Relaxed structures from a DFT study of N on Te's site in free-standing monolayer 2H-WTe2

They can include metastable forms and reference structures, such as a clean host or a free molecule. Learned potentials proposed many of the starting structures, and made any amorphous part.

A slab (NTe71W36, charge +2, net moment 1 μB), relaxed in r2SCAN+rVV10:
108
Lattice="21.2283 0 0 -10.6142 18.3843 0 0 0 20" pbc="T T F"
Te 0.003 2.042 7.968
Te 7.087 2.041 8.411
Te 10.617 2.047 8.425
Te 14.146 2.04 8.413
Te 3.541 2.052 8.368
Te 17.693 2.052 8.369
Te -1.773 5.106 8.378
Te 1.778 5.108 8.379
Te 5.314 5.109 8.396
Te 8.847 5.11 8.426
Te 12.386 5.111 8.427
Te 15.92 5.109 8.395
Te -3.533 8.185 8.408
Te 0.003 8.192 8.368
Te 3.538 8.185 8.405
Te 7.079 8.173 8.426
Te 10.617 8.172 8.432
Te 14.153 8.172 8.426
Te -5.308 11.234 8.425
Te -1.769 11.241 8.42
Te 1.773 11.242 8.421
Te 5.314 11.233 8.425
Te 8.846 11.239 8.429
Te 12.388 11.239 8.428
Te -7.061 14.292 8.396
Te -3.533 14.302 8.425
Te 0.003 14.301 8.416
Te 3.537 14.302 8.426
Te 7.065 14.293 8.394
Te 10.617 14.299 8.398
Te -8.842 17.358 8.383
Te -5.288 17.355 8.377
Te -1.764 17.366 8.418
Te 1.768 17.367 8.417
Te 5.294 17.355 8.374
Te 8.847 17.357 8.384
W 0.003 0.235 10.084
W -1.569 2.948 10.078
W 1.577 2.948 10.077
W 3.555 0.008 10.16
W 10.616 0.002 10.223
W 17.677 0.008 10.159
W 5.293 3.066 10.189
W 8.843 3.067 10.224
W 12.39 3.068 10.224
W 15.939 3.067 10.189
W 0.001 6.147 10.158
W 3.547 6.129 10.189
W 7.063 6.123 10.221
W 10.616 6.125 10.231
W 14.172 6.122 10.222
W 17.689 6.126 10.189
W -5.299 9.184 10.223
W -1.744 9.181 10.207
W 1.752 9.18 10.207
W 5.301 9.184 10.223
W 8.847 9.195 10.231
W 12.387 9.197 10.231
W -7.073 12.276 10.224
W -3.541 12.256 10.223
W 0.001 12.259 10.22
W 3.548 12.255 10.222
W 7.077 12.278 10.223
W 10.617 12.274 10.221
W -8.833 15.313 10.19
W -5.321 15.335 10.209
W -1.758 15.328 10.221
W 1.763 15.33 10.221
W 5.326 15.337 10.208
W 8.838 15.309 10.19
W -3.552 18.381 10.209
W 3.559 18.377 10.209
N 0.005 2.036 10.881
Te 3.428 2.053 11.927
Te 17.806 2.053 11.926
Te -1.719 5.012 11.914
Te 1.725 5.014 11.911
Te -8.895 17.449 11.911
Te 8.9 17.447 11.909
Te 7.05 2.041 12.009
Te 10.617 2.046 12.025
Te 14.183 2.04 12.007
Te 5.283 5.092 12.009
Te 8.837 5.106 12.027
Te 12.396 5.107 12.028
Te 15.951 5.092 12.01
Te 0.003 8.142 12.015
Te -3.514 8.155 12.01
Te 3.519 8.155 12.013
Te 7.07 8.167 12.026
Te 10.617 8.172 12.032
Te 14.162 8.166 12.027
Te -5.307 11.234 12.024
Te -1.766 11.226 12.016
Te 1.771 11.226 12.014
Te 5.313 11.234 12.024
Te 8.847 11.249 12.023
Te 12.386 11.249 12.025
Te -7.078 14.323 12.023
Te -3.544 14.311 12.012
Te 0.003 14.3 12.027
Te 3.549 14.311 12.01
Te 7.083 14.324 12.024
Te 10.617 14.332 12.007
Te -5.331 17.38 12.009
Te -1.777 17.371 12.019
Te 1.782 17.372 12.02
Te 5.337 17.38 12.011

A slab (NTe71W36, charge +1), relaxed in r2SCAN+rVV10:
108
Lattice="21.2283 0 0 -10.6142 18.3843 0 0 0 20" pbc="T T F"
Te 0 2.041 7.968
Te 3.542 2.049 8.372
Te 7.085 2.038 8.412
Te 10.614 2.047 8.419
Te 14.142 2.037 8.411
Te 17.686 2.049 8.372
Te -1.775 5.105 8.377
Te 1.775 5.105 8.377
Te 5.312 5.11 8.395
Te 8.846 5.107 8.429
Te 12.381 5.107 8.429
Te 15.916 5.11 8.394
Te -3.538 8.183 8.408
Te 0 8.192 8.371
Te 3.537 8.182 8.409
Te 7.076 8.171 8.428
Te 10.614 8.171 8.427
Te 14.152 8.171 8.427
Te -5.311 11.233 8.42
Te -1.77 11.24 8.421
Te 1.77 11.24 8.421
Te 5.31 11.233 8.421
Te 8.844 11.235 8.43
Te 12.383 11.235 8.429
Te -7.063 14.292 8.402
Te -3.536 14.298 8.424
Te 0 14.3 8.412
Te 3.535 14.298 8.424
Te 7.062 14.291 8.402
Te 10.614 14.298 8.393
Te -8.847 17.357 8.383
Te -5.29 17.354 8.372
Te -1.765 17.363 8.421
Te 1.764 17.363 8.422
Te 5.289 17.354 8.372
Te 8.847 17.356 8.382
W -0.001 0.235 10.083
W -1.576 2.948 10.077
W 1.576 2.948 10.076
W 3.552 -0.001 10.157
W 10.614 0.011 10.221
W 17.676 -0.002 10.157
W 5.296 3.07 10.188
W 8.842 3.06 10.223
W 12.385 3.059 10.222
W 15.93 3.07 10.187
W 0 6.142 10.157
W 3.538 6.12 10.188
W 7.059 6.12 10.22
W 10.613 6.132 10.229
W 14.168 6.12 10.219
W 17.689 6.12 10.187
W -5.302 9.19 10.221
W -1.753 9.178 10.206
W 1.752 9.179 10.207
W 5.301 9.19 10.222
W 8.846 9.19 10.228
W 12.382 9.19 10.228
W -7.074 12.268 10.221
W -3.546 12.251 10.22
W 0 12.263 10.219
W 3.545 12.251 10.221
W 7.073 12.267 10.221
W 10.614 12.28 10.218
W -5.318 15.342 10.206
W -1.762 15.32 10.219
W 1.761 15.319 10.219
W 5.317 15.342 10.206
W 8.844 15.314 10.188
W 12.384 15.314 10.188
W -3.558 18.376 10.207
W 3.558 18.377 10.207
N -0.001 2.042 10.874
Te 3.431 2.05 11.918
Te 17.796 2.05 11.917
Te -1.721 5.011 11.911
Te 1.719 5.011 11.912
Te -8.9 17.448 11.908
Te 8.899 17.447 11.909
Te 7.049 2.037 12.005
Te 10.614 2.045 12.027
Te 14.179 2.037 12.005
Te 5.281 5.093 12.007
Te 8.836 5.103 12.021
Te 12.392 5.104 12.02
Te 15.947 5.093 12.006
Te -0.001 8.141 12.009
Te -3.52 8.152 12.006
Te 3.519 8.152 12.006
Te 7.067 8.165 12.021
Te 10.614 8.172 12.032
Te 14.16 8.165 12.021
Te -5.309 11.234 12.023
Te -1.768 11.225 12.01
Te 1.767 11.225 12.011
Te 5.309 11.234 12.024
Te 8.846 11.246 12.018
Te 12.382 11.246 12.018
Te -7.081 14.322 12.012
Te -3.547 14.307 12.007
Te 0 14.299 12.026
Te 3.547 14.307 12.008
Te 7.08 14.322 12.012
Te 10.614 14.332 12.007
Te -5.333 17.379 12.01
Te -1.778 17.368 12.012
Te 1.778 17.368 12.011
Te 5.333 17.38 12.01

A slab (NTe71W36, charge +1, net moment 2 μB), relaxed in r2SCAN+rVV10:
108
Lattice="21.2283 0 0 -10.6142 18.3843 0 0 0 20" pbc="T T F"
Te 0 2.042 7.967
Te 7.083 2.041 8.403
Te 10.614 2.047 8.43
Te 14.146 2.041 8.403
Te 3.53 2.057 8.378
Te 17.699 2.057 8.377
Te -1.778 5.097 8.375
Te 1.779 5.097 8.375
Te 5.314 5.11 8.397
Te 8.845 5.108 8.431
Te 12.385 5.108 8.431
Te 15.915 5.11 8.397
Te -3.536 8.179 8.405
Te 0 8.178 8.377
Te 3.536 8.179 8.405
Te 7.078 8.174 8.431
Te 10.615 8.17 8.436
Te 14.151 8.174 8.431
Te -5.31 11.232 8.428
Te -1.771 11.237 8.424
Te 1.771 11.237 8.424
Te 5.31 11.232 8.428
Te 8.844 11.236 8.429
Te 12.385 11.235 8.429
Te -7.073 14.299 8.41
Te -3.536 14.299 8.42
Te 0 14.299 8.419
Te 3.537 14.299 8.42
Te 7.074 14.299 8.409
Te 10.614 14.287 8.392
Te -8.857 17.359 8.364
Te -5.3 17.357 8.376
Te -1.77 17.365 8.424
Te 1.771 17.365 8.424
Te 5.3 17.357 8.376
Te 8.857 17.359 8.364
W 0 0.229 10.063
W -1.547 2.942 10.077
W 1.547 2.942 10.078
W 7.049 0.004 10.207
W 10.614 0.001 10.223
W 14.179 0.004 10.207
W 5.308 3.069 10.189
W 8.832 3.062 10.225
W 12.397 3.062 10.225
W 15.921 3.069 10.189
W 0 6.125 10.157
W 3.547 6.127 10.19
W 7.061 6.123 10.223
W 10.615 6.124 10.233
W 14.168 6.123 10.223
W 17.682 6.126 10.19
W -5.296 9.181 10.225
W -1.755 9.174 10.208
W 1.755 9.174 10.208
W 5.296 9.182 10.225
W 8.846 9.196 10.233
W 12.383 9.196 10.233
W -7.076 12.267 10.224
W -3.544 12.259 10.223
W 0 12.256 10.221
W 3.544 12.259 10.223
W 7.076 12.267 10.224
W 10.614 12.267 10.221
W -5.312 15.338 10.207
W -1.767 15.32 10.221
W 1.768 15.32 10.221
W 5.313 15.338 10.206
W 8.865 15.327 10.186
W 12.364 15.327 10.186
W -7.079 18.382 10.155
W 7.079 18.382 10.154
N 0 2.035 10.932
Te 3.416 2.055 11.915
Te 17.813 2.054 11.915
Te -1.724 4.997 11.919
Te 1.725 4.998 11.919
Te -8.92 17.462 11.918
Te 8.92 17.462 11.917
Te 7.044 2.039 12.015
Te 10.614 2.044 12.021
Te 14.185 2.039 12.015
Te 5.282 5.091 12.009
Te 8.834 5.103 12.026
Te 12.395 5.103 12.026
Te 15.947 5.09 12.009
Te -3.516 8.147 12.015
Te 0 8.127 12.005
Te 3.517 8.147 12.015
Te 7.068 8.168 12.026
Te 10.614 8.171 12.033
Te 14.161 8.167 12.026
Te -5.308 11.234 12.023
Te -1.768 11.222 12.013
Te 1.769 11.222 12.013
Te 5.309 11.234 12.023
Te 8.845 11.249 12.026
Te 12.383 11.249 12.026
Te -7.093 14.334 12.006
Te -3.549 14.31 12.016
Te 0 14.3 12.024
Te 3.549 14.31 12.015
Te 7.093 14.334 12.005
Te 10.614 14.327 12.008
Te -5.347 17.383 12.003
Te -1.786 17.37 12.012
Te 1.786 17.37 12.012
Te 5.347 17.383 12.003

A slab (NTe71W36, net moment 1 μB), relaxed in r2SCAN+rVV10:
108
Lattice="21.2283 0 0 -10.6142 18.3843 0 0 0 20" pbc="T T F"
Te 0 2.042 7.965
Te 7.079 2.041 8.41
Te 10.614 2.046 8.419
Te 14.149 2.041 8.41
Te 3.533 2.056 8.368
Te 17.696 2.056 8.368
Te -1.777 5.095 8.369
Te 1.778 5.095 8.369
Te 5.315 5.111 8.389
Te 8.846 5.107 8.432
Te 12.382 5.107 8.432
Te 15.913 5.112 8.388
Te -3.538 8.175 8.409
Te 0 8.18 8.37
Te 3.538 8.175 8.41
Te 7.077 8.173 8.432
Te 10.614 8.171 8.428
Te 14.152 8.173 8.431
Te -5.31 11.234 8.419
Te -1.77 11.236 8.422
Te 1.77 11.236 8.422
Te 5.31 11.234 8.42
Te 8.844 11.234 8.432
Te 12.384 11.234 8.432
Te -7.072 14.297 8.408
Te -3.538 14.298 8.423
Te 0 14.299 8.411
Te 3.538 14.298 8.423
Te 7.072 14.297 8.409
Te 10.614 14.292 8.39
Te -8.859 17.361 8.37
Te -5.299 17.359 8.37
Te -1.767 17.364 8.422
Te 1.768 17.364 8.422
Te 5.3 17.359 8.371
Te 8.859 17.361 8.37
W 0 0.241 10.07
W -1.562 2.944 10.068
W 1.563 2.943 10.068
W 3.54 0.001 10.151
W 10.614 0.011 10.219
W 17.689 0.001 10.151
W 5.295 3.08 10.184
W 8.842 3.057 10.221
W 12.386 3.056 10.221
W 15.934 3.08 10.184
W 0 6.13 10.15
W 3.546 6.111 10.185
W 7.059 6.119 10.219
W 10.614 6.134 10.23
W 14.169 6.119 10.218
W 17.683 6.111 10.184
W -5.298 9.194 10.221
W -1.751 9.173 10.203
W 1.751 9.173 10.203
W 5.298 9.194 10.221
W 8.85 9.19 10.23
W 12.379 9.19 10.23
W -7.07 12.265 10.221
W -3.546 12.251 10.219
W 0 12.264 10.217
W 3.547 12.251 10.219
W 7.071 12.265 10.222
W 10.614 12.277 10.219
W -5.317 15.346 10.204
W -1.762 15.318 10.217
W 1.762 15.317 10.217
W 5.317 15.346 10.204
W 8.863 15.321 10.185
W 12.366 15.321 10.185
W -3.563 18.379 10.204
W 3.564 18.379 10.204
N 0 2.042 10.919
Te 3.417 2.056 11.913
Te 17.811 2.056 11.913
Te -1.72 4.996 11.911
Te 1.719 4.996 11.911
Te -8.915 17.461 11.911
Te 8.916 17.461 11.912
Te 7.041 2.04 12
Te 10.614 2.044 12.024
Te 14.188 2.04 12
Te 5.281 5.092 12.009
Te 8.835 5.102 12.018
Te 12.393 5.102 12.018
Te 15.947 5.092 12.008
Te -3.517 8.142 12
Te 0 8.126 12.001
Te 3.517 8.142 12.001
Te 7.066 8.166 12.018
Te 10.614 8.171 12.035
Te 14.162 8.165 12.018
Te -5.307 11.235 12.024
Te -1.767 11.221 12.005
Te 1.767 11.221 12.005
Te 5.307 11.235 12.024
Te 8.845 11.247 12.018
Te 12.383 11.247 12.018
Te -7.09 14.331 12.002
Te -3.55 14.308 12.004
Te 0 14.299 12.023
Te 3.55 14.309 12.005
Te 7.09 14.331 12.002
Te 10.614 14.33 12.009
Te -5.346 17.386 12.001
Te -1.782 17.369 12.006
Te 1.783 17.369 12.006
Te 5.346 17.386 12.002

A slab (NTe71W36, charge +1), relaxed in HSE06:
108
Lattice="21.1208 0 0 -10.5604 18.2912 0 0 0 20" pbc="T T F"
Te 0 2.032 7.978
Te 3.525 2.035 8.372
Te 7.051 2.027 8.406
Te 10.561 2.036 8.411
Te 14.071 2.027 8.406
Te 17.596 2.036 8.372
Te -1.765 5.083 8.373
Te 1.765 5.083 8.374
Te 5.285 5.083 8.384
Te 8.802 5.081 8.423
Te 12.32 5.081 8.423
Te 15.836 5.084 8.383
Te -3.52 8.141 8.403
Te 3.521 8.141 8.403
Te 7.041 8.13 8.423
Te 10.561 8.13 8.417
Te 14.08 8.13 8.422
Te 0 8.153 8.364
Te -5.282 11.176 8.411
Te -1.761 11.184 8.415
Te 1.761 11.184 8.416
Te 5.283 11.177 8.411
Te 8.8 11.178 8.423
Te 12.321 11.178 8.423
Te -7.028 14.22 8.401
Te -3.516 14.224 8.418
Te 0 14.227 8.404
Te 3.517 14.224 8.418
Te 7.029 14.22 8.401
Te 10.561 14.224 8.385
Te -8.799 17.27 8.378
Te -5.259 17.264 8.364
Te -1.755 17.274 8.416
Te 1.755 17.274 8.416
Te 5.26 17.264 8.365
Te 8.8 17.27 8.378
W 0 0.228 10.077
W -1.569 2.937 10.072
W 1.57 2.937 10.072
W 10.561 0.012 10.212
W 8.8 3.043 10.212
W 12.321 3.043 10.213
W 5.271 3.058 10.179
W 15.85 3.059 10.179
W 0 6.117 10.15
W 3.525 6.088 10.178
W 7.022 6.086 10.209
W 10.561 6.103 10.219
W 14.1 6.087 10.209
W 17.597 6.087 10.179
W -5.274 9.148 10.212
W -1.742 9.133 10.197
W 1.743 9.132 10.197
W 5.274 9.148 10.212
W 8.805 9.143 10.219
W 12.316 9.143 10.219
W -7.035 12.2 10.212
W -3.529 12.188 10.212
W 0 12.204 10.21
W 3.53 12.188 10.212
W 7.035 12.2 10.212
W 10.561 12.218 10.21
W -1.751 15.239 10.21
W 1.752 15.239 10.21
W 8.807 15.24 10.18
W 12.315 15.24 10.18
W -5.286 15.265 10.198
W 5.287 15.265 10.198
W -7.02 18.284 10.152
W -3.54 18.282 10.198
W 3.541 18.282 10.199
W 7.021 18.284 10.152
N 0 2.033 10.863
Te 3.421 2.037 11.905
Te 17.701 2.037 11.905
Te -1.713 4.994 11.902
Te 1.714 4.994 11.901
Te -8.849 17.356 11.901
Te 8.85 17.356 11.902
Te 7.015 2.027 11.992
Te 10.561 2.035 12.016
Te 14.106 2.027 11.992
Te 5.256 5.067 11.999
Te 8.792 5.078 12.007
Te 12.33 5.078 12.007
Te 15.865 5.068 11.999
Te -3.502 8.111 11.992
Te 0 8.105 12
Te 3.503 8.111 11.993
Te 7.033 8.123 12.006
Te 10.561 8.13 12.022
Te 14.089 8.124 12.007
Te -5.281 11.177 12.015
Te -1.758 11.169 11.999
Te 1.759 11.169 11.998
Te 5.282 11.177 12.015
Te 8.802 11.188 12.006
Te 12.32 11.188 12.006
Te -7.045 14.249 11.996
Te -3.527 14.232 11.997
Te 0 14.226 12.017
Te 3.528 14.233 11.997
Te 7.046 14.249 11.996
Te 10.561 14.256 12
Te -5.3 17.288 12.002
Te -1.768 17.279 11.999
Te 1.768 17.279 11.999
Te 5.301 17.288 12.002

A slab (NTe71W36, net moment 1 μB), relaxed in HSE06:
108
Lattice="21.1208 0 0 -10.5604 18.2912 0 0 0 20" pbc="T T F"
Te 0 2.034 7.976
Te 3.515 2.044 8.366
Te 7.042 2.031 8.407
Te 10.56 2.036 8.412
Te 14.079 2.031 8.407
Te 17.606 2.044 8.365
Te -1.767 5.072 8.366
Te 1.767 5.072 8.367
Te 5.288 5.086 8.381
Te 8.802 5.081 8.426
Te 12.319 5.081 8.426
Te 15.833 5.086 8.381
Te -3.52 8.133 8.406
Te 0 8.142 8.364
Te 3.52 8.133 8.406
Te 7.041 8.131 8.426
Te 10.56 8.13 8.419
Te 14.08 8.132 8.426
Te -5.283 11.177 8.412
Te -1.761 11.18 8.417
Te 1.761 11.18 8.418
Te 5.283 11.177 8.412
Te 8.799 11.178 8.426
Te 12.322 11.178 8.426
Te -7.037 14.226 8.405
Te -3.52 14.226 8.419
Te 0 14.228 8.405
Te 3.52 14.226 8.418
Te 7.037 14.225 8.405
Te 10.56 14.219 8.382
Te -8.813 17.275 8.371
Te -5.271 17.271 8.365
Te -1.759 17.276 8.418
Te 1.758 17.276 8.418
Te 5.271 17.271 8.365
Te 8.813 17.275 8.37
W 3.527 -0.001 10.147
W 17.594 -0.001 10.146
W 0 0.241 10.069
W -1.559 2.933 10.064
W 1.558 2.933 10.065
W 0 6.105 10.145
W 10.56 0.013 10.211
W 8.799 3.041 10.213
W 12.321 3.041 10.212
W 5.266 3.069 10.178
W 15.855 3.069 10.177
W 3.531 6.078 10.177
W 7.022 6.087 10.21
W 10.56 6.105 10.221
W 14.099 6.088 10.21
W 17.59 6.077 10.177
W -5.272 9.15 10.212
W -1.741 9.128 10.196
W 1.741 9.127 10.196
W 5.272 9.15 10.212
W 8.807 9.143 10.22
W 12.314 9.142 10.221
W -7.033 12.201 10.213
W -3.53 12.189 10.211
W 0 12.204 10.209
W 3.531 12.189 10.211
W 7.033 12.201 10.212
W 10.56 12.216 10.21
W -1.752 15.24 10.21
W 1.752 15.24 10.209
W 8.821 15.242 10.178
W 12.3 15.242 10.178
W -5.289 15.27 10.197
W 5.289 15.269 10.196
W -3.546 18.284 10.197
W 3.546 18.284 10.196
N 0 2.034 10.914
Te 3.404 2.046 11.906
Te 17.716 2.046 11.905
Te -1.712 4.976 11.903
Te 1.712 4.977 11.903
Te -8.867 17.368 11.903
Te 8.866 17.368 11.903
Te 7.005 2.031 11.988
Te 10.561 2.034 12.015
Te 14.116 2.031 11.988
Te 5.256 5.068 12.001
Te 8.791 5.077 12.006
Te 12.33 5.077 12.005
Te 15.865 5.068 12.001
Te -3.5 8.101 11.988
Te 0 8.09 11.994
Te 3.5 8.101 11.988
Te 7.031 8.124 12.005
Te 10.56 8.13 12.024
Te 14.09 8.124 12.006
Te -5.281 11.178 12.015
Te -1.758 11.165 11.995
Te 1.759 11.165 11.994
Te 5.281 11.178 12.015
Te 8.8 11.189 12.005
Te 12.32 11.189 12.005
Te -3.531 14.236 11.994
Te 0 14.227 12.014
Te 3.531 14.236 11.994
Te -7.054 14.258 11.991
Te 7.054 14.258 11.99
Te 10.56 14.254 12.001
Te -5.316 17.297 11.995
Te -1.772 17.281 11.995
Te 1.773 17.281 11.995
Te 5.315 17.297 11.994

A slab (NTe71W36, charge -1), relaxed in r2SCAN+rVV10:
108
Lattice="21.2283 0 0 -10.6142 18.3843 0 0 0 20" pbc="T T F"
Te 0.001 2.046 7.962
Te 7.072 2.045 8.415
Te 10.615 2.046 8.423
Te 14.158 2.044 8.414
Te 3.523 2.066 8.37
Te 17.707 2.066 8.37
Te -1.78 5.085 8.37
Te 1.782 5.085 8.37
Te 5.32 5.114 8.388
Te 8.848 5.106 8.437
Te 12.382 5.107 8.437
Te 15.911 5.114 8.388
Te -3.536 8.167 8.414
Te 0.001 8.168 8.374
Te 3.538 8.167 8.414
Te 7.077 8.173 8.437
Te 10.615 8.172 8.431
Te 14.153 8.173 8.436
Te -5.309 11.234 8.423
Te -1.769 11.233 8.426
Te 1.771 11.233 8.426
Te 5.31 11.234 8.423
Te 8.844 11.235 8.438
Te 12.386 11.234 8.438
Te -7.079 14.302 8.413
Te -3.541 14.301 8.427
Te 0.001 14.3 8.414
Te 3.543 14.301 8.427
Te 7.08 14.302 8.414
Te 10.615 14.285 8.387
Te -8.873 17.364 8.374
Te -5.31 17.366 8.375
Te -1.77 17.366 8.426
Te 1.772 17.366 8.426
Te 5.312 17.366 8.375
Te 8.875 17.365 8.374
W 0.001 0.266 10.071
W -1.545 2.938 10.067
W 1.547 2.938 10.068
W 3.53 0.007 10.152
W 10.615 0.011 10.221
W 17.7 0.007 10.152
W 5.294 3.092 10.187
W 8.842 3.054 10.224
W 12.388 3.053 10.224
W 15.936 3.092 10.187
W 0.001 6.118 10.151
W 3.556 6.104 10.187
W 7.061 6.12 10.222
W 10.614 6.136 10.233
W 14.17 6.121 10.221
W 17.674 6.103 10.187
W -5.296 9.194 10.223
W -1.749 9.169 10.205
W 1.751 9.168 10.205
W 5.297 9.195 10.224
W 8.851 9.189 10.234
W 12.379 9.189 10.233
W -7.067 12.267 10.224
W -3.545 12.251 10.221
W 0.001 12.264 10.218
W 3.548 12.252 10.222
W 7.069 12.266 10.224
W 10.615 12.276 10.222
W -5.32 15.35 10.205
W -1.762 15.318 10.218
W 1.764 15.318 10.219
W 8.877 15.314 10.188
W 12.354 15.314 10.187
W 5.321 15.35 10.206
W -3.568 18.38 10.205
W 3.57 18.38 10.205
N 0.001 2.048 10.973
Te 3.404 2.066 11.917
Te 17.826 2.067 11.917
Te -1.72 4.981 11.917
Te 1.722 4.981 11.917
Te -8.931 17.467 11.916
Te 8.933 17.468 11.916
Te 7.033 2.043 12
Te 10.615 2.043 12.026
Te 14.197 2.043 12
Te 5.285 5.094 12.015
Te 8.836 5.101 12.02
Te 12.394 5.101 12.018
Te 15.945 5.094 12.014
Te -3.515 8.134 12
Te 0.001 8.113 11.999
Te 3.516 8.134 12.001
Te 7.066 8.166 12.019
Te 10.615 8.172 12.038
Te 14.164 8.166 12.02
Te -5.305 11.236 12.025
Te -1.766 11.217 12.005
Te 1.767 11.217 12.005
Te 5.307 11.236 12.026
Te 8.845 11.247 12.019
Te 12.385 11.247 12.018
Te -7.096 14.337 12.002
Te -3.553 14.311 12.004
Te 0.001 14.3 12.023
Te 3.554 14.311 12.004
Te 7.098 14.337 12.002
Te 10.615 14.325 12.016
Te -5.358 17.394 11.999
Te -1.786 17.371 12.005
Te 1.787 17.371 12.005
Te 5.36 17.394 12

A slab (NTe71W36, charge -1), relaxed in HSE06:
108
Lattice="21.1208 0 0 -10.5604 18.2912 0 0 0 20" pbc="T T F"
Te 0 2.032 7.967
Te 7.038 2.033 8.412
Te 10.561 2.034 8.419
Te 14.084 2.033 8.413
Te 3.507 2.053 8.367
Te 17.614 2.053 8.368
Te -1.772 5.057 8.367
Te 1.773 5.058 8.367
Te 5.296 5.088 8.38
Te 8.804 5.08 8.435
Te 12.318 5.08 8.435
Te 15.826 5.089 8.381
Te -3.519 8.125 8.412
Te 0 8.128 8.368
Te 3.521 8.124 8.411
Te 7.042 8.131 8.435
Te 10.561 8.129 8.428
Te 14.08 8.131 8.435
Te -5.282 11.176 8.419
Te -1.76 11.175 8.425
Te 1.762 11.175 8.425
Te 5.283 11.176 8.418
Te 8.799 11.175 8.435
Te 12.323 11.175 8.436
Te -7.043 14.228 8.412
Te -3.522 14.226 8.426
Te 0.001 14.226 8.412
Te 3.524 14.226 8.426
Te 7.044 14.228 8.412
Te 10.561 14.209 8.381
Te -8.826 17.275 8.37
Te -5.281 17.275 8.369
Te -1.76 17.276 8.425
Te 1.762 17.276 8.426
Te 5.282 17.275 8.37
Te 8.828 17.275 8.37
W 3.517 0.002 10.145
W 17.606 0.002 10.146
W 0 0.257 10.064
W -1.539 2.921 10.062
W 1.54 2.921 10.062
W 0 6.091 10.144
W 10.561 0.011 10.217
W 8.799 3.037 10.219
W 12.322 3.037 10.219
W 5.269 3.081 10.18
W 15.853 3.082 10.18
W 3.544 6.069 10.179
W 7.024 6.087 10.216
W 10.561 6.105 10.229
W 14.097 6.087 10.216
W 17.578 6.069 10.18
W -5.269 9.149 10.218
W -1.739 9.12 10.199
W 1.74 9.12 10.199
W 5.27 9.149 10.218
W 8.808 9.14 10.229
W 12.314 9.14 10.229
W -7.03 12.201 10.219
W -3.53 12.187 10.216
W 0.001 12.202 10.214
W 3.532 12.187 10.216
W 7.032 12.2 10.219
W 10.561 12.213 10.217
W -1.752 15.237 10.214
W 1.753 15.237 10.214
W 8.836 15.234 10.181
W 12.286 15.234 10.181
W -5.291 15.272 10.2
W 5.292 15.273 10.2
W -3.551 18.284 10.2
W 3.553 18.285 10.2
N 0 2.034 10.963
Te 3.391 2.055 11.905
Te 17.731 2.055 11.906
Te -1.714 4.957 11.905
Te 1.715 4.957 11.904
Te -8.883 17.375 11.906
Te 8.885 17.375 11.906
Te 6.997 2.032 11.99
Te 10.561 2.031 12.02
Te 14.125 2.032 11.991
Te 5.26 5.068 12.008
Te 8.791 5.074 12.011
Te 12.331 5.074 12.011
Te 15.862 5.068 12.009
Te -3.497 8.09 11.99
Te 0.001 8.071 11.992
Te 3.499 8.09 11.99
Te 7.03 8.123 12.01
Te 10.561 8.129 12.033
Te 14.092 8.124 12.011
Te -5.279 11.177 12.02
Te -1.757 11.158 11.996
Te 1.759 11.158 11.996
Te 5.28 11.177 12.02
Te 8.8 11.189 12.011
Te 12.322 11.189 12.011
Te -3.535 14.236 11.996
Te 0.001 14.225 12.018
Te 3.536 14.236 11.997
Te 10.561 14.249 12.01
Te -7.062 14.264 11.991
Te 7.063 14.263 11.991
Te -5.329 17.303 11.993
Te -1.776 17.281 11.997
Te 1.778 17.282 11.997
Te 5.331 17.303 11.994
